Relaxed point defects in Ac2MgGeO6 (R-3)

Each is one defect in a periodic cell, named by the atoms that it adds and removes. Nearby atoms may have rearranged, and its site needn't be the most stable one. Unless it was free, the lattice is the bulk crystal's, which may come from another functional.

One interstitial Ru atom (Ac12Ge6Mg6O36Ru, charge +2, atomic moments summing to 1.9 μB), loosely relaxed in r2SCAN:
61
Lattice="-2.7906 1.6111 -9.0885 -5.5811 -6.4445 -4.5443 -8.3717 4.8334 0" pbc="T T T"
Mg -16.701 0.039 -13.595
O -8.296 -3.151 -12.479
O -12.664 -0.752 -12.429
Ge -8.424 -1.633 -11.43
O -9.675 -2.485 -10.263
O -6.978 -2.35 -10.308
O -12.567 -2.35 -10.289
O -8.476 -0.093 -10.251
O -12.444 2.403 -10.283
O -9.745 2.446 -10.292
Ac -8.362 -4.83 -10.224
O -14.019 -0.067 -10.22
Ac -11.162 -0.008 -10.222
Ru -6.98 -0.81 -9.086
Mg -13.929 1.589 -9.09
Mg -8.397 1.627 -9.085
Ac -13.843 -1.568 -8.054
Ac -11.164 3.226 -7.955
Ac -5.594 3.213 -7.951
O -8.308 3.283 -7.954
O -7.118 -3.924 -7.896
O -11.253 -1.546 -7.922
O -5.479 -1.525 -7.924
O -6.978 0.733 -7.867
O -12.582 0.771 -7.884
O -9.884 0.814 -7.892
O -4.281 0.868 -7.914
O -9.76 5.567 -7.886
Ac -8.847 -1.855 -7.589
Ge -11.227 0.049 -6.786
Ge -8.373 4.831 -6.816
Ge -5.531 0.017 -6.745
O -6.919 -5.526 -5.77
Ac -5.604 -3.21 -5.688
O -6.877 -0.864 -5.715
O -12.484 -0.807 -5.694
O -4.164 -0.73 -5.748
O -5.659 1.535 -5.697
O -11.243 1.568 -5.703
Ac -8.389 1.604 -5.666
O -9.663 3.969 -5.746
O -8.478 -3.341 -5.61
O -9.848 -0.722 -5.643
Mg -11.162 3.222 -4.61
Mg -5.626 3.178 -4.581
Mg -8.375 -1.616 -4.477
O -2.687 0.114 -3.478
O -4.288 -2.365 -3.372
Ac -11.146 0 -3.42
O -8.294 0.038 -3.384
Ac -5.562 -0.018 -3.4
O -9.688 2.327 -3.445
O -7.052 2.413 -3.393
O -7 -2.498 -3.339
O -4.245 2.299 -3.317
Ge -8.31 1.557 -2.3
Ge -2.792 1.608 -2.271
Ac -2.315 -1.371 -1.5
O -4.047 0.696 -1.191
O -8.282 3.151 -1.166
Ac -5.694 3.173 -1.032

One interstitial Ru atom (Ac12Ge6Mg6O36Ru, charge +4, atomic moments summing to 3.8 μB), loosely relaxed in r2SCAN:
61
Lattice="-2.7906 1.6111 -9.0885 -5.5811 -6.4445 -4.5443 -8.3717 4.8334 0" pbc="T T T"
O -12.616 -0.804 -12.472
O -8.248 -3.228 -12.389
Ge -8.372 -1.612 -11.363
Ac -8.346 -4.844 -10.254
O -12.603 -2.358 -10.281
O -9.778 -2.408 -10.333
O -13.996 -0.051 -10.267
O -8.495 0.005 -10.339
Ac -11.272 0.059 -10.303
O -12.499 2.414 -10.255
O -9.802 2.507 -10.271
O -7.057 -2.299 -10.183
Ac -5.546 -0.017 -10.247
Mg -13.914 1.586 -9.14
Mg -8.37 1.674 -9.11
Mg -11.165 6.38 -9.073
Ac -8.824 -1.333 -8.327
O -11.228 -1.524 -7.979
O -9.897 0.854 -7.977
Ac -11.115 3.224 -7.966
O -9.697 -4.067 -7.907
O -7.033 -3.994 -7.911
O -5.588 -1.596 -7.874
O -6.947 0.693 -7.912
O -4.25 0.799 -7.932
Ac -5.616 3.239 -7.935
O -8.33 3.268 -7.923
O -9.732 5.548 -7.912
O -12.561 0.78 -7.822
Ru -6.976 -2.417 -6.819
Ge -11.162 0 -6.819
Ge -5.526 0.108 -6.817
Ge -8.381 4.809 -6.824
O -8.365 -3.238 -5.765
O -9.764 -0.781 -5.816
O -7.006 -5.527 -5.726
O -12.428 -0.854 -5.661
O -6.92 -0.84 -5.728
O -4.256 -0.767 -5.731
O -11.098 1.522 -5.658
O -5.648 1.558 -5.705
Ac -8.404 1.654 -5.673
O -9.706 4.023 -5.725
Ac -5.133 -3.5 -5.314
Mg -5.638 3.189 -4.562
Mg -8.41 -1.587 -4.499
Mg -11.106 3.255 -4.532
O -6.896 -2.535 -3.455
Ac -5.608 0.01 -3.384
O -8.328 0.05 -3.372
O -2.724 0.052 -3.389
O -9.722 2.357 -3.358
O -7.038 2.421 -3.369
Ac -8.341 4.79 -3.421
O -4.175 -2.426 -3.305
Ac -11.051 -0.061 -3.335
Ge -2.846 1.502 -2.277
Ge -8.362 1.635 -2.27
O -4.122 0.811 -1.162
O -8.414 3.175 -1.172
Ac -5.628 3.219 -1.128

One interstitial Ru atom (Ac12Ge6Mg6O36Ru), relaxed in r2SCAN:
61
Lattice="-2.7906 1.6111 -9.0885 -5.5811 -6.4445 -4.5443 -8.3717 4.8334 0" pbc="T T T"
O -8.356 -3.143 -12.534
O -12.656 -0.755 -12.429
Ge -8.406 -1.638 -11.412
O -7.019 -2.485 -10.418
O -9.716 -2.488 -10.282
O -12.577 -2.386 -10.299
O -8.538 -0.073 -10.339
O -12.443 2.396 -10.279
O -9.746 2.451 -10.281
Ac -8.374 -4.811 -10.227
O -13.991 -0.092 -10.198
Ac -11.161 -0.005 -10.232
Mg -5.603 -3.184 -9.094
Ru -6.978 -0.808 -9.087
Mg -8.352 1.567 -9.082
Ac -13.88 -1.557 -8.025
O -8.336 3.308 -7.978
O -7.1 -3.961 -7.901
O -11.251 -1.532 -7.939
O -12.581 0.765 -7.894
O -9.884 0.821 -7.896
O -4.24 0.871 -7.893
Ac -11.166 3.221 -7.943
Ac -5.582 3.194 -7.948
O -9.75 5.602 -7.876
O -5.417 -1.544 -7.837
O -6.936 0.869 -7.757
Ac -8.759 -1.82 -7.651
Ge -11.222 0.041 -6.793
Ge -5.55 0.021 -6.764
Ge -8.373 4.83 -6.816
O -6.934 -5.538 -5.77
Ac -5.609 -3.198 -5.682
O -6.885 -0.852 -5.684
O -12.484 -0.823 -5.706
O -9.847 -0.717 -5.653
O -4.165 -0.709 -5.716
O -11.244 1.568 -5.707
Ac -8.361 1.592 -5.675
O -9.671 3.971 -5.746
O -8.464 -3.343 -5.616
O -5.599 1.526 -5.642
Mg -11.159 3.225 -4.596
Mg -5.618 3.187 -4.564
Mg -13.919 -1.581 -4.523
Mg -8.378 -1.62 -4.491
O -2.7 0.115 -3.471
O -7 -2.519 -3.372
O -4.28 -2.375 -3.402
Ac -11.175 0.013 -3.412
O -8.293 0.037 -3.38
Ac -5.555 -0.029 -3.405
O -9.69 2.323 -3.434
O -7.052 2.428 -3.381
O -4.23 2.311 -3.317
Ge -8.314 1.564 -2.294
Ge -2.792 1.609 -2.271
Ac -2.407 -1.408 -1.436
O -4.064 0.733 -1.185
O -8.285 3.137 -1.147
Ac -5.655 3.162 -1.062

One interstitial Ru atom (Ac12Ge6Mg6O36Ru, charge +1, atomic moments summing to 1 μB), loosely relaxed in r2SCAN:
61
Lattice="-2.7906 1.6111 -9.0885 -5.5811 -6.4445 -4.5443 -8.3717 4.8334 0" pbc="T T T"
Mg -16.706 0.036 -13.602
O -8.332 -3.137 -12.511
O -12.667 -0.745 -12.432
Ge -8.408 -1.635 -11.414
O -6.982 -2.426 -10.363
O -9.686 -2.481 -10.263
O -12.565 -2.376 -10.307
O -8.502 -0.075 -10.269
O -12.434 2.388 -10.279
O -9.741 2.446 -10.298
Ac -8.366 -4.818 -10.219
O -13.996 -0.088 -10.204
Ac -11.16 -0.011 -10.229
Ru -6.978 -0.808 -9.088
Mg -13.941 1.596 -9.095
Mg -8.386 1.622 -9.08
Ac -13.86 -1.571 -8.033
Ac -5.59 3.202 -7.956
O -8.331 3.305 -7.971
O -7.111 -3.943 -7.9
O -11.246 -1.534 -7.939
O -5.454 -1.541 -7.906
O -12.586 0.771 -7.878
O -9.893 0.828 -7.896
O -4.27 0.864 -7.912
Ac -11.168 3.227 -7.947
O -9.762 5.592 -7.868
O -6.973 0.809 -7.812
Ac -8.786 -1.832 -7.625
Ge -11.226 0.042 -6.79
Ge -5.547 0.019 -6.761
Ge -8.373 4.831 -6.815
O -6.919 -5.534 -5.781
O -4.17 -0.738 -5.752
Ac -5.605 -3.209 -5.696
O -6.872 -0.864 -5.701
O -12.479 -0.821 -5.694
O -9.845 -0.718 -5.653
O -5.623 1.52 -5.665
O -11.243 1.56 -5.697
Ac -8.377 1.593 -5.67
O -9.66 3.962 -5.743
O -8.458 -3.337 -5.614
Mg -11.161 3.221 -4.605
Mg -5.62 3.181 -4.573
Mg -8.375 -1.616 -4.483
O -2.707 0.109 -3.473
O -4.292 -2.364 -3.387
Ac -11.159 0.012 -3.417
O -8.293 0.045 -3.39
Ac -5.558 -0.019 -3.393
O -9.692 2.323 -3.434
O -7.057 2.426 -3.393
O -6.995 -2.49 -3.336
O -4.246 2.306 -3.305
Ge -8.311 1.564 -2.297
Ge -2.792 1.608 -2.271
Ac -2.378 -1.396 -1.462
O -4.054 0.715 -1.187
O -8.29 3.139 -1.147
Ac -5.676 3.178 -1.053

One interstitial Ru atom (Ac12Ge6Mg6O36Ru, charge +3, atomic moments summing to 2.8 μB), loosely relaxed in r2SCAN:
61
Lattice="-2.7906 1.6111 -9.0885 -5.5811 -6.4445 -4.5443 -8.3717 4.8334 0" pbc="T T T"
Mg -16.7 0.035 -13.593
O -8.301 -3.157 -12.477
O -12.654 -0.762 -12.423
Ge -8.426 -1.647 -11.444
O -9.654 -2.464 -10.253
O -12.569 -2.358 -10.291
O -6.965 -2.332 -10.277
O -12.449 2.406 -10.293
O -9.748 2.418 -10.302
Ac -8.35 -4.843 -10.224
O -14.011 -0.071 -10.219
O -8.413 -0.11 -10.175
Ac -11.182 0.003 -10.225
Ru -6.978 -0.809 -9.087
Mg -13.918 1.563 -9.1
Mg -8.409 1.654 -9.075
Ac -13.837 -1.571 -8.058
O -5.54 -1.506 -8
Ac -5.605 3.227 -7.953
O -8.316 3.287 -7.956
O -7.122 -3.915 -7.898
O -11.262 -1.532 -7.931
O -6.989 0.716 -7.899
O -12.58 0.798 -7.873
O -9.878 0.81 -7.882
O -4.301 0.848 -7.922
Ac -11.146 3.213 -7.95
O -9.758 5.575 -7.885
Ac -8.89 -1.88 -7.547
Ge -11.23 0.056 -6.781
Ge -8.373 4.831 -6.815
Ge -5.529 0.03 -6.731
O -6.916 -5.527 -5.774
O -6.88 -0.868 -5.755
O -4.176 -0.764 -5.774
O -9.673 3.978 -5.752
Ac -5.597 -3.232 -5.679
O -12.494 -0.808 -5.704
O -5.654 1.54 -5.698
O -11.236 1.562 -5.685
Ac -8.403 1.616 -5.654
O -8.469 -3.349 -5.597
O -9.861 -0.736 -5.635
Mg -11.166 3.221 -4.613
Mg -5.627 3.182 -4.582
Mg -8.371 -1.616 -4.474
O -2.696 0.121 -3.491
O -9.675 2.341 -3.453
Ac -11.134 -0.009 -3.433
O -8.3 0.043 -3.402
Ac -5.567 0.004 -3.407
O -7.043 2.413 -3.383
O -6.989 -2.463 -3.312
O -4.285 -2.359 -3.331
O -4.248 2.3 -3.313
Ge -8.306 1.55 -2.306
Ge -2.792 1.608 -2.271
Ac -2.273 -1.345 -1.543
O -4.043 0.687 -1.189
O -8.274 3.137 -1.155
Ac -5.7 3.174 -1.028
